Relaxed structures: amorphous SiO2/HfO2 with an oxide layer of 50% Pr and 50% Sc

Each slab has the added oxide between SiO2 below and HfO2 above. Learned potentials melted, quenched and relaxed it. DFT then relaxed only its middle, for up to 12 steps.

A slab (Hf24O108Pr4Sc4Si24), relaxed in r2SCAN:
164
Lattice="10.5 0 0 0 10.5 0 0 0 29" pbc="T T F"
O 4.016 4.548 5.222
O 1.372 5.433 5.341
O 9.2 5.596 5.294
O 5.059 8.904 5.303
O 6.581 5.103 5.428
O 3.246 7.139 5.402
O 7.426 7.683 5.467
O 7.062 10.428 5.54
O 5.934 2.507 5.586
O 8.515 2.015 5.689
O 2.529 9.743 5.68
Si 2.9 5.617 5.809
O 0.161 3.307 5.862
Si 5.436 4.038 5.894
Si 7.759 6.128 5.876
O 0.315 0.647 5.992
Si 0.003 4.905 6.015
Si 3.629 8.592 5.973
Si 6.535 8.962 5.969
Si 7.073 1.446 6.12
Si 9.963 1.967 6.392
Si 1.467 10.311 6.765
O 2.956 5.472 7.435
O 5.168 4.098 7.509
O 7.894 6.068 7.487
O 0.84 8.974 7.484
O 10.377 5.223 7.614
O 3.792 8.636 7.609
O 6.391 8.9 7.608
O 7.075 1.338 7.738
O 2.117 0.875 7.839
O 9.82 1.981 8.012
O 5.305 6.587 7.968
Si 4.356 5.309 8.233
O 4.625 1.343 8.318
Si 5.158 8.145 8.351
Si 9.157 5.873 8.467
O 9.602 7.398 8.832
Si 10.435 8.743 8.811
Si 3.188 1.089 9.017
O 9.392 10.008 8.978
Si 6.05 1.302 9.071
Si 9.71 1.088 9.364
O 8.863 4.996 9.712
O 4.242 5.317 9.83
O 3.313 10.289 9.925
O 3.055 2.419 10.02
O 5.021 8.017 10.005
O 0.96 8.734 10.068
O 6.176 0.134 10.196
O 5.676 2.66 10.179
O 0.556 0.854 10.338
O 8.523 1.679 10.275
Si 4.989 6.51 10.742
Pr 7.494 3.994 11.026
Si 4.252 2.602 11.114
Si 0.963 9.943 11.136
O 6.35 5.984 11.297
Sc 4.41 9.988 11.482
O 1.64 4.853 11.757
O 3.802 6.641 11.874
Pr 7.96 0.118 11.994
O 4.362 1.384 12.154
O 3.999 3.908 12.172
O 9.562 4.099 12.173
O 10.241 9.642 12.215
O 2.2 9.941 12.204
Si 3.09 5.282 12.355
Si 0.348 4.843 12.746
O 7.5 2.257 12.829
O 6.088 9.274 12.805
O 0.337 6.342 13.409
Hf 9.057 2.813 13.796
O 9.905 1.029 13.885
O 2.78 5.568 13.972
Hf 0.918 9.968 13.991
O 0.564 3.85 14.073
O 7.645 7.505 14.239
Si 6.618 8.81 14.293
Si 1.545 6.62 14.498
O 8.527 4.798 14.562
O 1.895 8.172 14.59
O 2.374 0.621 14.708
Pr 2.888 2.844 14.677
O 7.593 10.093 14.755
Si 7.739 6.124 15.134
O 5.415 8.643 15.344
O 6.22 5.88 15.59
O 10.418 9.729 15.733
O 9.043 2.542 15.854
Hf 8.956 0.419 15.991
O 1.047 6.078 15.963
Hf 10.188 4.406 16.055
Pr 4.064 10.285 16.135
O 4.389 2.105 16.165
O 1.291 3.074 16.345
O 8.758 6.337 16.425
Hf 5.39 6.398 17.337
O 3.459 6.424 17.513
Sc 1.704 7.46 17.593
O 8.304 10.081 17.738
O 6.077 4.418 17.759
O 2.895 9.131 17.774
Sc 8.556 7.724 17.877
O 10.247 4.143 17.988
O 6.503 8.032 17.967
Sc 4.743 2.605 18.095
O 3.153 3.866 18.124
O 10.419 8.299 18.189
O 5.416 0.534 18.341
Hf 1.389 2.645 18.309
O 0.14 1.076 18.512
O 2.968 1.39 18.741
O 1.438 6.242 19.25
O 8.415 6.202 19.219
Hf 6.587 9.664 19.18
O 5.142 6.133 19.447
Hf 10.175 9.897 19.397
Hf 3.263 5.252 19.478
Hf 3.25 10.085 19.499
Hf 6.758 4.779 19.599
Hf 10.112 5.169 19.656
O 5.062 3.559 20.034
O 1.337 3.741 20.042
O 4.888 9.017 20.047
O 8.406 9.025 20.013
O 8.489 3.779 20.07
O 1.486 9.273 20.065
O 3.195 4.934 21.669
O 6.697 4.935 21.668
O 10.195 4.934 21.667
O 3.193 10.186 21.68
O 6.696 10.185 21.678
O 10.193 10.185 21.683
O 3.195 2.405 21.867
O 6.692 2.406 21.868
O 10.193 2.406 21.869
O 3.195 7.66 21.872
O 6.693 7.658 21.872
O 10.194 7.659 21.873
Hf 1.444 3.52 22.149
Hf 4.944 3.519 22.152
Hf 8.443 3.521 22.15
Hf 1.444 8.773 22.165
Hf 4.945 8.771 22.162
Hf 8.444 8.772 22.163
Hf 3.194 0.936 23.262
Hf 6.693 0.934 23.261
Hf 10.192 0.938 23.264
Hf 3.194 6.181 23.255
Hf 6.693 6.181 23.255
Hf 10.193 6.18 23.255
O 1.444 4.885 23.625
O 4.945 4.885 23.625
O 8.446 4.886 23.625
O 1.445 10.14 23.64
O 4.948 10.137 23.636
O 8.442 10.139 23.639
O 1.444 2.082 23.679
O 4.942 2.079 23.683
O 8.442 2.081 23.68
O 1.444 7.326 23.683
O 4.942 7.325 23.684
O 8.442 7.326 23.683

A slab (Hf24O108Pr4Sc4Si24), relaxed in r2SCAN:
164
Lattice="10.5 0 0 0 10.5 0 0 0 29" pbc="T T F"
O 4.233 2.712 5.244
O 6.726 3.791 5.175
O 1.91 1.123 5.634
O 9.252 4.657 5.671
O 4.84 5.424 5.838
Si 5.255 3.833 5.86
O 0.233 6.815 5.988
O 0.331 9.541 6.01
Si 3.357 1.663 6.161
Si 7.985 3.82 6.202
O 4.16 0.255 6.388
O 8.288 2.269 6.521
O 8.543 8.26 6.463
Si 10.364 5.351 6.626
Si 10.164 8.204 6.623
Si 1.011 0.326 6.735
O 1.026 4.237 6.769
O 6.202 9.382 6.862
O 4.175 7.852 6.994
Si 4.406 6.244 7.204
Si 4.647 9.438 7.242
O 10.489 1.35 7.441
O 2.946 2.609 7.442
O 5.408 3.419 7.456
Si 7.622 9.087 7.516
O 7.623 4.59 7.593
O 3.037 5.492 7.595
Si 8.918 1.454 7.759
Si 2.288 4.052 7.77
O 8.337 10.475 7.853
O 1.908 10.267 7.96
O 9.9 5.67 8.158
O 10.433 8.205 8.237
Si 6.268 4.406 8.446
O 5.475 5.844 8.413
O 4.267 9.809 8.783
O 7.386 8.302 8.901
O 8.599 2.178 9.157
Si 10.288 6.881 9.164
O 1.783 3.697 9.309
Si 2.819 10.374 9.281
O 1.314 6.718 9.673
O 6.545 3.704 9.858
O 2.895 1.333 9.966
O 2.199 9.29 10.29
Si 7.927 2.978 10.416
O 9.219 7.002 10.372
Si 7.781 7.82 10.363
Si 1.901 2.555 10.493
Si 2.241 7.691 10.591
O 3.745 7.177 10.755
O 0.636 1.803 11.155
O 8.701 4.132 11.221
O 6.856 6.766 11.156
O 7.995 9.105 11.316
O 7.515 1.825 11.505
O 2.592 3.357 11.74
O 1.383 7.681 11.962
Sc 5.034 6.915 12.198
Sc 8.371 5.687 12.377
O 4.53 4.948 12.539
Si 3.064 4.334 12.91
Si 7.579 8.973 12.898
Si 7.109 1.417 13.015
Pr 0.147 0.744 13.095
O 5.989 8.732 13.077
O 7.995 0.041 13.345
O 5.527 1.413 13.291
O 2.029 5.529 13.285
Si 2.032 7.174 13.339
O 3.574 7.672 13.517
O 8.366 7.768 13.609
O 6.825 5.391 13.653
Sc 5.611 3.751 13.902
O 9.625 5.341 14.008
O 7.579 2.591 14.067
O 0.327 2.783 14.209
O 3.501 3.481 14.242
O 2.124 0.145 14.304
O 1.023 7.908 14.349
Pr 4.358 9.978 14.324
Si 10.29 4.158 14.864
O 10.46 0.14 15.629
Pr 7.876 6.331 15.562
Pr 2.206 2.192 15.763
O 1.135 4.633 15.758
Hf 1.405 9.079 15.842
O 5.921 3.831 15.927
O 7.51 0.522 16.034
O 9.107 3.879 16.003
O 4.243 1.021 16.12
Hf 7.488 2.463 16.163
O 3.342 8.807 16.231
O 1.094 7.175 16.7
O 8.739 8.33 16.764
Si 1.65 5.678 16.938
Hf 9.079 10.306 17.048
O 3.256 5.528 17.173
O 0.816 2.505 17.642
O 5.942 6.059 17.58
Sc 4.329 7.648 17.736
O 8.746 2.074 17.772
Hf 4.864 4.194 17.755
O 8.674 5.681 17.846
O 0.433 9.301 17.788
O 6.152 2.285 17.907
O 5.542 9.363 17.877
Hf 4.648 0.731 18.005
O 3.48 2.772 18.185
O 0.671 5.417 18.197
Hf 9.966 7.298 18.212
Hf 9.786 3.863 18.27
O 2.903 0.377 18.881
O 8.232 0.01 19.005
O 3.051 8.026 19.024
Hf 1.726 2.14 19.374
Hf 7.086 5.822 19.353
O 8.205 7.62 19.359
Hf 7.443 1.917 19.456
O 8.119 3.866 19.514
Hf 6.822 9.095 19.471
Hf 1.647 9.282 19.473
O 5.53 4.351 19.616
O 0.567 0.578 19.921
O 5.817 0.568 19.871
O 0.362 3.591 19.918
O 5.709 7.413 19.866
O 0.361 7.713 19.895
O 1.662 2.252 21.532
O 6.912 2.255 21.531
O 1.66 5.742 21.533
O 6.911 5.745 21.533
O 1.658 9.243 21.529
O 6.908 9.248 21.528
O 4.385 2.245 21.732
O 9.633 2.246 21.726
O 4.383 5.742 21.732
O 9.633 5.745 21.729
O 4.38 9.241 21.726
O 9.631 9.246 21.72
Hf 0.246 0.496 22.012
Hf 5.494 0.492 22.013
Hf 0.249 3.995 22.016
Hf 5.499 3.994 22.019
Hf 0.245 7.495 22.012
Hf 5.494 7.492 22.015
Hf 2.91 2.242 23.119
Hf 8.161 2.244 23.116
Hf 2.909 5.74 23.121
Hf 8.16 5.745 23.118
Hf 2.908 9.239 23.116
Hf 8.159 9.245 23.111
O 1.612 0.496 23.485
O 4.053 0.487 23.539
O 6.863 0.498 23.485
O 9.305 0.492 23.537
O 1.615 3.995 23.494
O 4.058 3.99 23.545
O 6.866 3.998 23.495
O 9.308 3.993 23.539
O 1.612 7.492 23.488
O 4.053 7.492 23.543
O 6.864 7.499 23.486
O 9.305 7.498 23.537

A slab (Hf24O108Pr4Sc4Si24), relaxed in r2SCAN:
164
Lattice="10.5 0 0 0 10.5 0 0 0 30" pbc="T T F"
O 2.177 1.953 5.386
O 4.917 3.121 5.649
O 10.025 1.533 5.804
O 7.594 2.522 5.901
O 1.139 9.95 5.906
O 7.888 10.375 6.034
Si 1.027 1.058 6.165
Si 3.613 2.255 6.159
O 4.228 0.771 6.333
Si 8.544 1.323 6.449
O 7.317 7.693 6.431
Si 6.32 3.353 6.486
O 6.665 4.953 6.493
O 0.892 7.412 6.645
O 9.104 5.886 6.766
O 3.289 8.769 6.784
O 0.946 4.78 6.987
Si 1.653 8.799 6.954
Si 7.343 9.203 7.034
Si 7.544 6.204 7.073
Si 0.102 6.146 7.295
Si 4.272 9.977 7.303
O 5.803 9.532 7.425
O 3.107 3.1 7.46
O 1.308 1.248 7.77
O 6.145 2.661 7.964
Si 2.081 4.221 7.995
O 8.712 1.345 8.094
O 8.376 9.32 8.314
O 3.034 5.487 8.35
O 1.35 9.315 8.495
O 3.615 0.023 8.688
O 7.179 6.339 8.652
Si 2.012 0.276 8.882
O 10.498 6.438 8.875
Si 8.544 0.18 9.218
Si 6.392 1.929 9.421
O 1.17 4.087 9.397
O 6.899 0.382 9.53
Si 3.646 5.808 9.812
O 5.049 6.549 9.813
Si 0.105 5.222 9.975
O 9.075 4.789 10.143
Si 6.578 6.148 10.145
O 1.717 1.063 10.215
O 7.66 2.519 10.182
O 5.05 2.085 10.342
O 9.497 0.212 10.53
O 3.791 4.371 10.537
O 2.714 6.729 10.727
O 6.738 4.678 10.767
Si 8.237 3.733 11.054
Si 4.319 3.116 11.313
O 9.726 2.823 11.431
O 0.452 5.815 11.443
O 6.996 7.113 11.448
Si 2.208 0.993 11.733
Si 9.738 1.301 11.791
O 3.014 2.399 12.081
Si 1.829 6.43 12.054
O 3.155 10.309 12.066
O 0.72 0.868 12.486
O 5.122 3.479 12.698
O 7.844 3.568 12.676
O 1.561 7.881 12.716
O 8.771 0.717 12.98
O 2.444 5.432 13.137
Si 6.712 7.064 13.055
Pr 10.255 9.055 13.27
Si 6.518 3.949 13.478
O 6.552 5.552 13.748
O 5.413 7.76 13.676
O 8.058 7.786 13.72
Pr 3.511 9.111 13.912
Sc 3.625 2.748 14.212
Hf 7.835 1.128 14.749
O 6.091 0.218 14.817
O 6.472 2.956 14.775
O 1.831 3.167 14.798
O 1.304 9.584 14.918
O 3.547 0.942 15.066
Sc 2.147 5.144 15.071
O 4.155 4.36 15.339
O 10.001 7.762 15.332
Si 8.427 8.141 15.334
O 2.75 7.178 15.374
O 8.536 9.774 15.351
O 9.25 2.207 15.628
Pr 1.098 1.27 15.863
Pr 5.035 6.752 16.027
O 7.469 7.256 16.253
O 4.298 8.994 16.288
Hf 5.034 0.245 16.445
O 0.814 5.892 16.445
Hf 1.272 8.08 16.382
Sc 5.52 3.408 16.762
O 7.262 4.41 17.066
O 7.095 1.592 17.256
O 4.16 1.821 17.497
Hf 8.742 2.932 17.502
O 4.854 4.967 17.716
O 1.242 10.023 17.685
O 0.124 2.094 17.781
Hf 7.677 6.161 18.122
O 1.898 7.378 18.24
O 5.881 7.314 18.257
O 9.297 7.391 18.298
O 9.268 4.735 18.394
Hf 0.498 5.695 18.403
O 5.567 10.21 18.565
O 1.87 4.414 18.839
O 9.022 10.211 18.964
Hf 0.357 0.662 19.144
Sc 3.646 4.962 19.157
Hf 7.276 0.713 19.352
Hf 4.011 0.977 19.372
O 8.69 2.272 19.465
O 2.138 1.682 19.673
O 5.627 2.173 19.671
Hf 5.503 8.276 19.897
Hf 9.102 8.366 20.046
O 3.682 9.405 20.01
O 7.474 6.553 20.143
Hf 2.066 8.168 20.059
O 3.817 6.678 20.22
O 0.395 6.64 20.264
O 0.458 9.295 20.301
O 7.21 9.251 20.325
O 3.832 3.998 20.966
O 0.304 3.942 21.125
O 7.318 3.972 21.162
O 0.219 1.425 21.304
O 7.326 1.373 21.36
O 3.907 1.497 21.4
Hf 1.986 2.87 21.456
Hf 9.055 2.961 21.515
Hf 5.619 2.971 21.595
O 2.065 7.416 21.956
O 5.567 7.416 21.951
O 9.079 7.412 21.955
Hf 0.337 5.879 22.155
Hf 3.837 5.882 22.153
Hf 7.341 5.88 22.153
O 2.07 9.987 22.633
O 5.575 9.988 22.621
O 9.07 9.983 22.636
O 2.086 4.893 22.652
O 5.587 4.896 22.65
O 9.085 4.889 22.66
Hf 0.316 0.585 23.18
Hf 3.817 0.588 23.17
Hf 7.318 0.587 23.182
O 2.075 1.923 23.335
O 5.574 1.923 23.337
O 9.076 1.919 23.353
Hf 2.072 8.319 23.762
Hf 5.573 8.324 23.757
Hf 9.076 8.315 23.763
O 0.327 7.064 23.9
O 3.826 7.068 23.894
O 7.326 7.07 23.891
O 0.322 9.505 24.482
O 3.828 9.51 24.473
O 7.316 9.508 24.482

A slab (Hf24O108Pr4Sc4Si24), relaxed in r2SCAN:
164
Lattice="10.5 0 0 0 10.5 0 0 0 29" pbc="T T F"
O 4.544 0.043 5.342
O 7.251 0.693 5.258
O 0.292 7.362 5.289
O 1.915 9.595 5.414
O 9.718 9.804 5.374
O 3.735 7.748 5.483
O 5.562 2.706 5.732
O 0.119 4.393 5.707
Si 5.759 1.071 5.895
Si 0.486 8.895 5.859
Si 3.477 9.357 5.864
Si 8.717 0.44 5.99
O 9.642 1.796 5.989
O 4.323 5.068 5.989
Si 0.344 5.976 6.186
Si 3.5 6.407 6.445
Si 5.507 4.121 6.604
Si 10.071 3.192 6.701
O 6.832 5.11 6.736
O 1.92 6.02 6.663
O 9.479 6.137 7.115
O 5.866 0.78 7.492
O 8.721 3.647 7.466
O 0.529 8.757 7.493
O 3.595 9.379 7.493
O 8.28 10.356 7.462
Si 8.234 5.179 7.603
O 0.654 3.058 7.917
O 4.152 6.838 7.872
O 6.113 8.684 7.878
O 5.189 3.599 8.112
Si 6.819 10.139 8.145
Si 4.563 8.34 8.297
O 0.574 0.648 8.489
Si 0.458 9.596 8.865
O 7.846 5.586 9.122
Si 0.364 2.076 9.184
O 9.332 2.231 9.644
Si 5.198 3.6 9.703
O 6.975 10.396 9.712
O 1.714 9.048 9.753
O 9.703 9.278 9.845
O 4.297 8.55 9.883
O 4.05 2.528 10.052
O 6.682 3.095 10.111
O 1.39 2.111 10.417
O 4.736 4.996 10.45
Si 8.177 2.76 10.653
Si 8.162 5.68 10.725
Si 2.868 8.403 10.658
O 2.628 6.776 10.866
O 9.282 6.884 10.869
Si 2.793 2.579 11.065
O 8.749 4.197 11.191
Si 9.36 8.484 11.215
Si 7.15 0.102 11.3
O 2.48 4.153 11.375
Si 3.47 5.443 11.381
O 7.968 1.475 11.627
O 6.995 6.103 11.713
O 8.031 9.294 11.827
O 5.677 0.249 11.916
O 2.862 9.157 12.08
O 3.288 1.53 12.197
O 10.358 8.506 12.485
Si 4.717 1.1 12.91
O 3.639 5.778 12.948
O 5.387 2.396 13.511
Pr 0.755 6.534 13.515
O 9.995 1.508 13.639
Sc 7.316 6.461 13.612
Si 2.888 9.563 13.663
O 1.691 3.017 13.802
O 9.126 5.619 13.818
O 5.867 7.924 13.839
O 4.241 10.427 13.996
O 1.638 0.082 14.065
Si 1.002 1.616 14.209
O 2.884 8.145 14.435
Pr 9.442 9.792 14.358
Hf 4.475 6.7 14.521
O 6.023 5.293 14.556
O 7.417 10.494 14.664
Pr 9.312 3.57 14.975
Sc 5.516 3.38 15.178
O 0.166 7.903 15.26
Sc 6.212 9.276 15.393
Sc 2.24 3.802 15.599
O 0.661 5.184 15.657
O 0.659 1.976 15.792
O 7.291 2.73 15.774
O 3.803 2.53 15.878
O 3.509 5.433 15.884
O 7.755 7.849 15.852
O 5.181 7.574 16.389
Hf 0.132 6.819 16.866
O 5.933 0.044 17.205
O 9.099 0.442 17.436
O 9.276 3.052 17.403
O 8.907 5.749 17.389
Hf 7.421 1.77 17.539
Hf 7.178 6.831 17.463
O 2.047 0.552 17.582
O 1.969 3.216 17.556
O 5.686 5.372 17.612
Hf 3.939 6.584 17.631
O 1.989 6.99 17.628
Hf 3.637 1.854 17.815
O 5.559 2.589 17.76
Hf 0.328 1.705 17.877
O 10.22 8.344 18.216
O 4.218 8.287 18.727
O 7.279 8.389 18.712
Pr 1.992 9.18 18.89
Hf 9.101 4.387 19.034
Hf 5.599 9.719 19
Hf 8.981 9.669 19.026
Hf 5.682 4.086 19.148
O 7.485 3.09 19.169
Hf 1.954 4.359 19.211
O 4.001 0.435 19.428
O 0.307 3.069 19.43
O 3.726 3.165 19.359
O 0.178 0.316 19.514
O 7.311 0.417 19.506
O 0.332 5.635 19.471
O 7.36 5.626 19.518
O 3.692 5.653 19.468
O 2.067 4.482 21.188
O 5.567 4.48 21.186
O 9.064 4.483 21.189
O 2.069 9.733 21.185
O 5.566 9.729 21.187
O 9.064 9.732 21.184
O 2.067 1.759 21.381
O 5.566 1.756 21.381
O 9.066 1.758 21.38
O 2.066 7.008 21.379
O 5.566 7.005 21.381
O 9.066 7.007 21.38
Hf 0.316 0.645 21.668
Hf 3.816 0.642 21.672
Hf 7.316 0.642 21.671
Hf 0.315 5.893 21.672
Hf 3.815 5.891 21.669
Hf 7.315 5.891 21.672
Hf 2.068 3.228 22.772
Hf 5.567 3.226 22.77
Hf 9.066 3.227 22.772
Hf 2.067 8.478 22.768
Hf 5.566 8.475 22.77
Hf 9.066 8.478 22.768
O 0.316 4.521 23.145
O 3.817 4.519 23.143
O 7.314 4.518 23.144
O 0.315 9.771 23.138
O 3.815 9.768 23.144
O 7.317 9.769 23.143
O 0.316 2.079 23.196
O 3.816 2.078 23.199
O 7.317 2.078 23.198
O 0.316 7.33 23.196
O 3.815 7.327 23.195
O 7.316 7.327 23.197

A slab (Hf24O108Pr4Sc4Si24), relaxed in r2SCAN:
164
Lattice="10.5 0 0 0 10.5 0 0 0 29" pbc="T T F"
O 6.674 5.241 5.299
O 9.338 4.465 5.44
O 5.724 2.921 5.543
O 8.583 6.984 5.529
O 5.652 0.36 5.673
O 0.932 2.723 5.816
O 3.814 4.537 5.754
O 0.122 8.522 5.771
O 7.84 9.416 5.767
Si 8.158 5.497 5.929
O 5.369 8.294 5.919
O 1.144 0.239 6.014
Si 5.435 4.437 5.998
O 3.397 1.702 6.106
O 3.029 6.829 6.135
Si 9.041 8.372 6.185
Si 5.002 1.686 6.289
Si 6.322 9.556 6.333
Si 0.051 3.935 6.394
Si 1.845 1.586 6.516
O 1.177 5.092 6.616
Si 1.333 9.261 6.617
Si 2.759 5.348 6.717
O 2.973 9.179 6.66
Si 4.019 7.942 6.751
O 5.596 4.886 7.56
O 8.157 5.403 7.556
O 5.412 1.902 7.835
O 9.838 3.473 7.788
O 8.956 8.503 7.807
O 6.14 9.698 7.951
O 1.737 1.59 8.136
O 4.577 7.365 8.188
O 0.969 8.95 8.174
O 3.217 5.222 8.3
Si 8.679 4.283 8.607
Si 4.744 5.787 8.613
Si 9.995 9.21 8.819
O 9.903 0.354 8.869
O 7.448 3.324 9.065
Si 6.135 2.39 9.18
Si 0.872 1.028 9.447
Si 5.849 10.048 9.477
O 9.344 5.272 9.743
O 4.291 10.225 9.746
O 6.58 0.983 9.921
O 4.995 3.066 10.093
O 5.157 5.691 10.147
O 9.879 8.159 10.062
O 1.78 10.359 10.051
O 6.476 9.04 10.535
Si 9.362 6.686 10.602
O 2.971 8.043 10.623
Si 3.077 9.655 10.677
O 0.538 1.909 10.794
O 7.83 6.916 11.028
Si 5.099 4.307 11.143
Si 6.908 8.017 11.742
Sc 3.861 6.768 11.771
O 3.674 4.632 11.86
O 10.304 6.431 11.892
O 6.422 4.251 11.974
O 3.224 10.028 12.247
Si 0.095 1.318 12.334
O 5.646 7.305 12.434
O 0.334 10.219 12.431
Pr 7.047 0.817 12.511
O 9.04 1.687 12.531
O 7.55 9.025 12.836
Sc 1.738 9.17 13.244
Si 10.001 6.292 13.497
O 2.879 7.232 13.474
O 0.958 1.966 13.612
O 5.979 2.372 13.813
O 8.43 6.365 13.839
Pr 2.293 4.022 13.861
O 0.324 5.026 14.031
Pr 6.742 4.65 14.227
O 0.209 7.649 14.195
O 4.431 5.295 14.426
Si 3.784 6.746 14.783
Pr 7.023 8.298 15.033
O 6.568 0.248 15.073
O 4.823 7.857 15.228
O 1.451 9.899 15.201
Si 6.201 1.81 15.336
Sc 0.9 1.303 15.695
O 2.123 2.849 15.922
O 7.463 2.794 15.852
O 2.646 6.387 15.938
Hf 0.344 8.419 15.982
O 4.901 2.375 16.149
O 9.167 9.445 16.062
O 7.288 5.987 16.198
O 1.988 0.837 17.534
O 9.934 1.22 17.458
Hf 3.399 2.53 17.452
O 9.832 7.569 17.621
O 1.741 8.263 17.622
Sc 8.342 2.673 17.651
O 7.217 8.196 17.684
O 7.278 0.94 17.8
O 4.017 4.547 17.791
O 9.366 4.514 17.788
Hf 8.229 6.262 17.817
O 4.448 0.76 17.95
Hf 3.135 6.401 17.877
O 4.324 8.055 17.889
Hf 8.369 9.839 17.961
Hf 3.118 9.739 18.27
O 1.581 2.987 18.879
O 6.79 3.068 18.973
O 1.525 6.068 19.014
Hf 0.592 1.165 19.156
O 6.739 6.092 19.164
Hf 5.868 1.083 19.291
Hf 0.21 4.447 19.298
Hf 5.409 4.482 19.323
Hf 0.454 7.943 19.298
Hf 5.797 8.048 19.29
O 9.642 9.682 19.529
O 1.638 9.823 19.617
O 6.884 9.771 19.577
O 4.356 2.694 19.714
O 9.645 2.662 19.744
O 4.279 6.283 19.754
O 9.597 6.299 19.803
O 4.378 9.648 19.844
O 0.261 0.984 21.4
O 5.509 0.976 21.396
O 0.254 4.493 21.397
O 5.503 4.479 21.391
O 0.262 7.999 21.408
O 5.511 7.974 21.399
O 2.98 0.983 21.593
O 8.23 0.983 21.596
O 2.974 4.482 21.584
O 8.226 4.489 21.591
O 2.981 7.985 21.596
O 8.232 7.987 21.603
Hf 4.09 2.733 21.873
Hf 9.34 2.738 21.877
Hf 4.094 6.232 21.874
Hf 9.344 6.237 21.887
Hf 4.096 9.733 21.879
Hf 9.348 9.738 21.891
Hf 1.507 0.986 22.985
Hf 6.756 0.981 22.984
Hf 1.506 4.486 22.98
Hf 6.752 4.482 22.979
Hf 1.512 7.987 22.991
Hf 6.757 7.98 22.987
O 5.455 2.732 23.349
O 0.206 2.745 23.351
O 2.65 2.737 23.402
O 7.897 2.734 23.402
O 0.213 6.242 23.36
O 2.656 6.232 23.402
O 5.459 6.225 23.352
O 7.902 6.23 23.412
O 0.212 9.745 23.371
O 2.655 9.738 23.408
O 5.46 9.729 23.357
O 7.902 9.734 23.413

A slab (Hf24O108Pr4Sc4Si24), relaxed in r2SCAN:
164
Lattice="10.5 0 0 0 10.5 0 0 0 29" pbc="T T F"
O 9.456 5.36 5.195
O 6.75 5.894 5.216
O 4.896 7.964 5.191
O 4.37 0.25 5.491
O 0.571 7.324 5.491
O 1.628 4.806 5.577
O 4.18 5.397 5.649
O 2.514 9.02 5.592
Si 5.356 6.507 5.81
O 3.513 2.834 5.936
Si 0.357 5.767 5.93
Si 4.083 9.208 5.915
O 0.042 10.028 5.945
O 6.089 2.103 5.958
Si 8.049 5.33 6.022
Si 3.06 4.377 6.25
Si 1.043 8.726 6.152
Si 4.574 1.642 6.309
O 7.927 3.803 6.53
O 8.487 1.21 6.727
Si 7.349 2.369 6.938
Si 9.803 0.37 7.149
O 8.207 6.273 7.342
O 5.62 6.753 7.392
O 4.476 9.098 7.496
O 0.142 5.611 7.551
O 1.114 8.47 7.744
O 4.504 1.344 7.914
O 0.369 1.413 7.854
O 2.906 4.525 7.873
Si 4.758 7.742 8.33
O 9.441 9.755 8.278
O 6.78 2.412 8.475
Si 9.351 6.058 8.456
O 3.315 7.041 8.496
Si 0.017 8.71 8.902
Si 5.586 1.45 9.123
Si 2.984 5.587 9.094
O 9.559 7.443 9.256
Si 0.879 1.787 9.356
O 6.201 0.022 9.53
O 0.889 3.394 9.495
O 2.27 0.993 9.735
O 1.509 5.841 9.703
O 5.496 8.035 9.701
O 9.402 5.064 9.784
O 4.007 5.089 10.237
O 0.798 9.137 10.193
Si 0.483 4.738 10.259
O 4.916 2.011 10.467
Si 6.073 9.288 10.586
O 0.256 1.407 10.87
O 7.491 8.889 11.162
Si 1.789 0.949 11.34
Si 0.991 8.73 11.736
Si 4.583 5.165 11.795
Pr 8.009 6.872 11.777
O 5.008 9.543 11.793
O 0.664 4.988 11.858
O 5.857 6.098 11.912
O 1.995 7.476 11.889
Si 4.411 2.201 12
O 2.77 2.016 12.062
O 1.693 10.119 12.276
O 4.916 3.674 12.351
O 10.136 8.256 12.422
Si 1.76 6.037 12.623
O 3.258 5.482 12.723
O 4.996 1.199 13.121
Si 5.022 10.086 13.35
O 8.325 7.071 14.011
O 1.081 6.221 14.071
O 3.827 9.374 14.225
O 6.305 9.597 14.217
Sc 10.122 7.712 14.417
O 5.799 5.982 15.075
Sc 5.114 7.924 15.187
O 10.155 9.535 15.206
O 8.554 4.348 15.297
Sc 7.759 6.196 15.705
Pr 1.936 9.964 15.76
O 2.907 1.383 15.857
Pr 0.683 4.713 15.933
Pr 7.999 10.061 15.87
O 7.166 1.975 16.027
O 9.885 2.29 16.138
Si 8.419 2.997 16.139
O 2.886 4.059 16.08
O 9.909 6.778 16.226
O 3.497 7.143 16.178
Sc 4.455 5.189 16.251
O 6.765 8.001 16.324
Hf 3.141 2.468 17.413
O 5.034 3.566 17.565
O 8.326 3.395 17.781
O 1.415 8.582 17.778
O 1.222 0.756 17.901
O 1.207 3.338 17.869
O 8.037 6.056 17.89
O 8.325 0.793 18.013
O 4.804 1.037 17.981
O 1.339 5.998 17.975
O 8.445 8.64 17.993
O 4.792 8.701 17.993
O 4.903 6.118 18.071
Hf 6.504 2.125 18.203
Hf 10.154 7.429 18.215
Hf 10.151 2.061 18.289
Hf 3.122 7.415 18.257
Hf 6.559 7.562 18.377
O 3.15 3.63 19.422
Hf 1.38 4.667 19.513
Hf 4.84 4.716 19.536
Hf 8.289 4.806 19.483
Hf 1.419 10.043 19.522
Hf 4.743 10.155 19.506
O 6.58 3.611 19.641
Hf 8.409 9.988 19.571
O 10.027 3.63 19.668
O 3.059 8.842 19.731
O 10.198 8.884 19.711
O 6.604 8.971 19.776
O 6.561 0.96 19.924
O 3.077 6.13 19.939
O 9.989 6.177 19.853
O 3.054 0.844 20
O 10.079 0.905 19.982
O 6.602 6.177 20.003
O 1.322 5.013 21.627
O 4.829 5.014 21.629
O 8.323 5.01 21.631
O 1.322 10.263 21.627
O 4.832 10.263 21.628
O 8.323 10.261 21.631
O 1.321 2.286 21.82
O 4.824 2.288 21.821
O 8.321 2.286 21.827
O 1.324 7.537 21.819
O 4.826 7.538 21.823
O 8.324 7.536 21.825
Hf 3.074 1.174 22.111
Hf 6.573 1.17 22.116
Hf 10.071 1.171 22.113
Hf 3.074 6.423 22.111
Hf 6.575 6.421 22.115
Hf 10.073 6.422 22.113
Hf 1.323 3.757 23.209
Hf 4.824 3.757 23.211
Hf 8.322 3.757 23.214
Hf 1.325 9.007 23.209
Hf 4.827 9.007 23.212
Hf 8.325 9.006 23.214
O 3.071 2.61 23.635
O 6.57 2.607 23.641
O 10.074 2.609 23.638
O 3.072 5.05 23.581
O 6.573 5.047 23.588
O 10.072 5.049 23.585
O 3.074 7.86 23.636
O 6.575 7.856 23.64
O 10.077 7.859 23.637
O 3.075 10.3 23.579
O 6.574 10.297 23.59
O 10.074 10.299 23.586
